Relaxed crystal structures

LiCuBeGe (F-43m), relaxed in r2SCAN:
{"group": "F-43m", "cell": {"a": 5.749}, "sites": [["Be", "4a", 0, 0, 0], ["Cu", "4b", 0.5, 0.5, 0.5], ["Ge", "4c", 0.25, 0.25, 0.25], ["Li", "4d", 0.75, 0.75, 0.75]]}

Li2BeGe (F-43m), relaxed in r2SCAN:
{"group": "F-43m", "cell": {"a": 5.801}, "sites": [["Li", "4a", 0, 0, 0], ["Be", "4b", 0.5, 0.5, 0.5], ["Ge", "4c", 0.25, 0.25, 0.25], ["Li", "4d", 0.75, 0.75, 0.75]]}
